Relaxed structures: Zn0.6875Cd0.3125Se/Zn0.25Mg0.75S0.375Se0.625 on Zn0.75Cd0.25Se(001)

Each layer is strained to the substrate's lattice, and an alloy is one quasirandom cell.

Bulk Zn0.25Mg0.75S0.375Se0.625, strained in its (001) plane (12 Mg, 6 S, 10 Se and 4 Zn atoms), relaxed in r2SCAN+rVV10:
32
Lattice="8.1515 0 0 0 8.1515 0 0 0 11.4874" pbc="T T T"
Mg 0.018 4.12 0.689
Mg 4.047 4.051 0.749
Mg 0.019 8.119 0.806
Mg 4.054 0.028 0.87
Se 6.137 4.092 2.204
S 6.143 8.135 2.201
S 2.003 0.036 2.261
Se 2.001 4.035 2.272
Zn 1.947 1.969 3.618
Mg 6.218 1.978 3.614
Mg 2.013 6.178 3.689
Mg 6.15 6.174 3.69
Se 4.024 2.01 4.932
S 4.073 6.122 4.992
S 0.069 2.02 5.051
S 0.018 6.126 5.11
Zn 0.033 4.055 6.342
Zn 0.032 0.017 6.352
Mg 4.049 4.111 6.369
Mg 4.056 8.097 6.399
Se 6.184 4.099 7.773
Se 6.189 8.127 7.776
Se 1.968 0.038 7.853
Se 1.969 4.05 7.862
Zn 1.996 2.035 9.277
Mg 6.121 2.033 9.251
Mg 1.95 6.135 9.364
Mg 6.211 6.12 9.355
Se 0.035 2.013 10.748
Se 4.01 2.008 10.708
S 0.007 6.149 10.83
Se 4.075 6.147 10.789

A superlattice of the two layers (6 Cd, 19 Mg, 11 S, 37 Se and 23 Zn atoms), relaxed in r2SCAN:
96
Lattice="8.1515 0 0 0 8.1515 0 0 0 34.7224" pbc="T T T"
Zn 0.014 0.001 0.693
Zn 0.013 4.077 0.709
Zn 4.071 4.12 0.737
Cd 4.08 8.113 0.775
Se 2.031 4.091 2.144
Se 6.128 4.087 2.141
Se 1.908 8.146 2.222
Se 6.257 8.146 2.223
Zn 2.002 2.055 3.549
Zn 6.156 2.054 3.555
Zn 1.995 6.106 3.575
Zn 6.172 6.105 3.601
Se 4.073 1.952 4.867
Se 4.066 6.216 4.906
Se 0.009 2.059 4.994
Se 0.027 6.101 5.051
Zn 0.024 0.03 6.413
Zn 4.05 0.029 6.394
Zn 0.023 4.054 6.425
Cd 4.039 4.067 6.428
Se 6.11 0.009 7.758
Se 2.038 0.117 7.866
Se 6.227 4.077 7.859
Se 1.912 3.976 7.968
Cd 1.988 6.147 9.448
Zn 1.984 2.032 9.461
Cd 6.16 2.017 9.475
Cd 6.176 6.144 9.46
Se 3.963 2.144 10.917
Se 4.08 6.004 11.025
Se 0.105 2.018 11.077
Se 0.008 6.127 11.187
Zn 0.026 0.023 12.536
Cd 4.063 0.03 12.474
Zn 0.022 4.049 12.521
Zn 4.054 4.046 12.482
Se 6.102 4.048 13.895
Se 2.051 4.066 13.937
Se 1.955 0.003 14.025
Se 6.206 0.014 13.985
Zn 6.117 6.093 15.32
Zn 2.031 2.05 15.369
Zn 6.124 2.048 15.358
Zn 2.039 6.095 15.361
Se 4.081 2.007 16.746
Se 4.082 6.138 16.745
Se 8.148 6.118 16.737
Se 8.149 2.028 16.758
Mg 0.002 4.08 18.237
Mg 4.067 4.066 18.247
Mg 0.002 8.143 18.313
Mg 4.07 0.007 18.359
Se 6.124 4.096 19.748
S 6.137 8.126 19.723
S 2.009 0.036 19.754
Se 2.018 4.032 19.778
Zn 1.959 1.964 21.142
Mg 6.203 1.968 21.14
Mg 2.013 6.179 21.194
Mg 6.143 6.178 21.225
Se 4.023 2.01 22.479
S 4.063 6.129 22.526
S 0.065 2.015 22.571
S 0.021 6.125 22.632
Zn 0.032 0.013 23.887
Zn 0.033 4.053 23.878
Mg 4.049 4.12 23.911
Mg 4.051 8.096 23.948
Se 6.183 4.096 25.326
Se 6.188 8.128 25.324
Se 1.966 0.022 25.404
Se 1.97 4.043 25.411
Zn 2.002 2.02 26.831
Mg 6.132 2.028 26.815
Mg 1.948 6.122 26.927
Mg 6.204 6.124 26.907
Se 0.044 1.994 28.319
Se 4.016 2.001 28.275
S 0.001 6.155 28.392
Se 4.072 6.153 28.356
Mg 0.018 4.118 29.724
Mg 4.043 4.051 29.798
Mg 4.05 0.029 29.943
Mg 0.018 8.107 29.893
Se 6.141 4.08 31.235
Se 1.994 4.043 31.315
S 6.13 8.133 31.287
S 2.012 0.035 31.363
Zn 1.942 1.997 32.702
Mg 6.218 1.992 32.683
Mg 6.135 6.143 32.742
Mg 2.017 6.154 32.778
Se 4.029 2.127 34.016
S 0.057 2.027 34.136
S 4.085 6.012 34.072
S 8.143 6.122 34.167
